Relaxed structures: F-43m GaP(110) on Cmc21 Bi2SiO5(100)

4 cells of GaP(110) on 3 of Bi2SiO5(100), with [001] along [010]; the film is strained by +3.6% and +0.6% in the plane and −0.7% along its normal. The learned potential PET-MAD placed the film on the substrate, for up to three pairs of terminations. DFT then relaxed up to 6 Å on each side of the interface, with the rest of the substrate held and the rest of the film rigid, and the same atoms of each slab alone.

The interface (36 Bi, 40 Ga, 90 O, 40 P and 18 Si atoms), relaxed in r2SCAN+rVV10:
224
Lattice="0 5.467 0 -15.9303 0 0 0 0 56" pbc="T T F"
O -11.598 0.545 7.35
O -6.288 0.545 7.35
O -0.978 0.545 7.35
O -14.254 4.925 7.351
O -8.944 4.925 7.351
O -3.634 4.925 7.351
Bi -13.354 0.997 8.339
Bi -8.044 0.997 8.339
Bi -2.734 0.997 8.339
Bi -10.701 4.471 8.338
Bi -5.391 4.471 8.338
Bi -0.081 4.471 8.338
O -15.433 0.622 9.775
O -10.123 0.622 9.775
O -4.813 0.622 9.775
O -12.776 4.851 9.777
O -7.466 4.851 9.777
O -2.156 4.851 9.777
O -11.79 2.574 10.681
O -6.48 2.574 10.681
O -1.17 2.574 10.681
O -14.447 2.9 10.681
O -9.136 2.9 10.681
O -3.826 2.9 10.681
Si -15.662 1.761 10.893
Si -10.352 1.761 10.893
Si -5.041 1.761 10.893
Si -13.007 3.71 10.893
Si -7.697 3.71 10.893
Si -2.386 3.71 10.893
O -15.591 1.185 12.399
O -10.281 1.185 12.399
O -4.971 1.185 12.399
O -12.936 4.289 12.397
O -7.626 4.289 12.397
O -2.316 4.289 12.397
Bi -13.254 1.211 13.412
Bi -7.944 1.211 13.412
Bi -2.634 1.211 13.412
Bi -15.909 4.256 13.412
Bi -10.599 4.256 13.412
Bi -5.289 4.256 13.412
O -11.825 0.052 14.694
O -6.514 0.052 14.694
O -1.204 0.052 14.694
O -14.48 2.681 14.706
O -9.17 2.681 14.706
O -3.86 2.681 14.706
O -11.825 2.786 14.706
O -6.514 2.786 14.706
O -1.204 2.786 14.706
O -14.48 5.415 14.694
O -9.17 5.415 14.694
O -3.86 5.415 14.694
Bi -15.909 1.523 15.989
Bi -10.599 1.523 15.989
Bi -5.289 1.523 15.989
Bi -13.254 3.944 15.989
Bi -7.944 3.944 15.989
Bi -2.634 3.944 15.989
O -12.883 1.783 17.095
O -7.573 1.783 17.095
O -2.263 1.783 17.095
O -15.538 3.684 17.095
O -10.228 3.684 17.095
O -4.918 3.684 17.095
O -14.409 0.13 18.484
O -9.098 0.13 18.484
O -3.788 0.13 18.484
Si -12.992 0.979 18.484
Si -7.682 0.979 18.484
Si -2.372 0.979 18.484
Si -15.647 4.488 18.484
Si -10.337 4.488 18.484
Si -5.027 4.488 18.484
O -11.753 5.337 18.484
O -6.443 5.337 18.484
O -1.133 5.337 18.484
O -12.883 1.783 19.873
O -7.573 1.783 19.873
O -2.263 1.783 19.873
O -15.538 3.684 19.873
O -10.228 3.684 19.873
O -4.918 3.684 19.873
Bi -15.909 1.523 20.979
Bi -10.599 1.523 20.979
Bi -5.289 1.523 20.979
Bi -13.254 3.944 20.979
Bi -7.944 3.944 20.979
Bi -2.634 3.944 20.979
O -11.825 0.052 22.273
O -6.514 0.052 22.273
O -1.204 0.052 22.273
O -14.48 2.681 22.262
O -9.17 2.681 22.262
O -3.86 2.681 22.262
O -11.825 2.786 22.262
O -6.514 2.786 22.262
O -1.204 2.786 22.262
O -14.48 5.415 22.273
O -9.17 5.415 22.273
O -3.86 5.415 22.273
Bi -13.254 1.211 23.556
Bi -7.944 1.211 23.556
Bi -2.634 1.211 23.556
Bi -15.909 4.256 23.556
Bi -10.599 4.256 23.556
Bi -5.289 4.256 23.556
O -2.271 4.342 24.54
O -15.59 1.209 24.563
O -12.979 4.456 24.606
O -7.574 4.548 24.632
O -10.22 0.922 24.735
O -4.892 0.866 24.785
Si -15.639 1.835 26.045
Si -10.351 1.831 26.049
O -11.793 2.611 26.032
O -6.476 2.626 25.962
O -9.141 2.959 26.003
Si -2.422 3.701 26.01
Si -7.681 3.755 26.032
Si -5.074 1.779 26.094
O -3.835 2.865 26.091
Si -12.995 3.763 26.064
O -1.157 2.624 26.246
O -14.439 2.968 26.255
O -15.373 0.736 27.201
O -2.407 4.757 27.222
O -12.655 4.714 27.314
O -7.578 4.574 27.41
O -10.213 1.123 27.504
O -5.103 1.113 27.568
Bi -10.267 4.617 28.316
Bi -0.439 4.66 28.342
Bi -5.304 4.698 28.513
Bi -13.27 0.895 28.849
Bi -7.973 1.583 29.179
Bi -2.79 1.812 29.301
O -1.069 0.734 29.499
O -14.623 5.078 29.742
O -9.145 0.057 29.811
O -11.72 5.22 29.791
O -3.728 5.452 29.891
O -6.547 0.14 29.981
P -5.239 2.987 31.223
P -9.134 3.051 31.24
P -13.213 2.728 31.259
P -1.416 3.205 31.288
Ga -15.033 4.228 31.378
Ga -11.373 4.223 31.376
Ga -7.162 4.428 31.394
Ga -3.423 4.479 31.503
Ga -9.241 1.625 33.139
Ga -1.292 1.699 33.137
P -11.215 0.24 33.201
P -15.248 0.278 33.178
Ga -13.22 1.552 33.242
Ga -5.291 1.721 33.206
P -7.24 0.353 33.255
P -3.303 0.432 33.302
P -13.236 3.022 35.106
P -9.251 3.011 35.087
P -1.282 3.037 35.101
P -5.276 3.08 35.127
Ga -11.228 4.347 35.128
Ga -15.237 4.372 35.112
Ga -7.275 4.38 35.126
Ga -3.27 4.39 35.124
P -15.226 0.307 37.02
P -11.243 0.307 37.02
P -7.261 0.307 37.02
P -3.278 0.307 37.02
Ga -13.235 1.647 37.02
Ga -9.252 1.647 37.02
Ga -5.27 1.647 37.02
Ga -1.287 1.647 37.02
P -13.235 3.04 38.929
P -9.252 3.04 38.929
P -5.27 3.04 38.929
P -1.287 3.04 38.929
Ga -15.226 4.38 38.929
Ga -11.244 4.38 38.929
Ga -7.261 4.38 38.929
Ga -3.279 4.38 38.929
P -15.226 0.307 40.838
P -11.243 0.307 40.838
P -7.261 0.307 40.838
P -3.278 0.307 40.838
Ga -13.235 1.647 40.838
Ga -9.252 1.647 40.838
Ga -5.27 1.647 40.838
Ga -1.287 1.647 40.838
P -13.235 3.04 42.747
P -9.252 3.04 42.747
P -5.27 3.04 42.747
P -1.287 3.04 42.747
Ga -15.226 4.38 42.747
Ga -11.244 4.38 42.747
Ga -7.261 4.38 42.747
Ga -3.279 4.38 42.747
Ga -13.233 1.634 44.635
Ga -9.251 1.634 44.635
Ga -5.268 1.634 44.635
Ga -1.285 1.634 44.635
P -15.226 0.286 44.665
P -11.243 0.286 44.665
P -7.261 0.286 44.665
P -3.278 0.286 44.665
P -13.236 3.046 46.555
P -9.254 3.046 46.555
P -5.271 3.046 46.555
P -1.288 3.046 46.555
Ga -15.225 4.379 46.623
Ga -11.243 4.379 46.623
Ga -7.26 4.379 46.623
Ga -3.278 4.379 46.623
Ga -13.241 1.271 48.066
Ga -9.259 1.271 48.066
Ga -5.276 1.271 48.066
Ga -1.293 1.271 48.066
P -15.233 0.161 48.643
P -11.25 0.161 48.643
P -7.268 0.161 48.643
P -3.285 0.161 48.643

The strained slab of F-43m GaP(110) alone (40 Ga and 40 P atoms), relaxed in r2SCAN+rVV10:
80
Lattice="0 5.467 0 -15.9303 0 0 0 0 30.72" pbc="T T F"
P -13.245 2.901 6.6
P -9.263 2.904 6.6
P -5.28 2.904 6.601
P -1.297 2.905 6.601
Ga -15.235 4.012 7.178
Ga -11.254 4.012 7.177
Ga -7.271 4.014 7.178
Ga -3.289 4.014 7.178
Ga -13.239 1.653 8.621
Ga -9.259 1.654 8.621
Ga -5.275 1.654 8.622
Ga -1.29 1.655 8.622
P -15.232 0.32 8.69
P -11.251 0.32 8.689
P -7.268 0.321 8.691
P -3.285 0.322 8.69
P -13.241 3.027 10.579
P -9.259 3.028 10.579
P -5.276 3.028 10.579
P -1.295 3.028 10.58
Ga -15.23 4.375 10.61
Ga -11.248 4.375 10.61
Ga -7.266 4.376 10.609
Ga -3.283 4.376 10.61
P -15.232 0.315 12.497
P -11.249 0.315 12.497
P -7.267 0.315 12.497
P -3.284 0.315 12.497
Ga -13.241 1.654 12.498
Ga -9.258 1.654 12.498
Ga -5.276 1.654 12.498
Ga -1.293 1.654 12.498
P -13.241 3.048 14.406
P -9.258 3.048 14.406
P -5.275 3.048 14.406
P -1.293 3.048 14.406
Ga -15.232 4.388 14.406
Ga -11.249 4.388 14.406
Ga -7.267 4.388 14.406
Ga -3.284 4.388 14.406
P -15.232 0.315 16.315
P -11.249 0.315 16.315
P -7.267 0.315 16.315
P -3.284 0.315 16.315
Ga -13.241 1.654 16.315
Ga -9.258 1.654 16.315
Ga -5.276 1.654 16.315
Ga -1.293 1.654 16.315
P -13.241 3.048 18.224
P -9.258 3.048 18.224
P -5.275 3.048 18.224
P -1.293 3.048 18.224
Ga -15.232 4.388 18.224
Ga -11.249 4.388 18.224
Ga -7.267 4.388 18.224
Ga -3.284 4.388 18.224
P -15.232 0.294 20.142
P -11.249 0.294 20.142
P -7.267 0.294 20.142
P -3.284 0.294 20.142
Ga -13.239 1.642 20.112
Ga -9.256 1.642 20.112
Ga -5.274 1.642 20.112
Ga -1.291 1.642 20.112
P -13.242 3.054 22.032
P -9.259 3.054 22.032
P -5.277 3.054 22.032
P -1.294 3.054 22.032
Ga -15.231 4.387 22.1
Ga -11.249 4.387 22.1
Ga -7.266 4.387 22.1
Ga -3.284 4.387 22.1
Ga -13.247 1.279 23.544
Ga -9.264 1.279 23.544
Ga -5.282 1.279 23.544
Ga -1.299 1.279 23.544
P -15.239 0.169 24.12
P -11.256 0.169 24.12
P -7.273 0.169 24.12
P -3.291 0.169 24.12
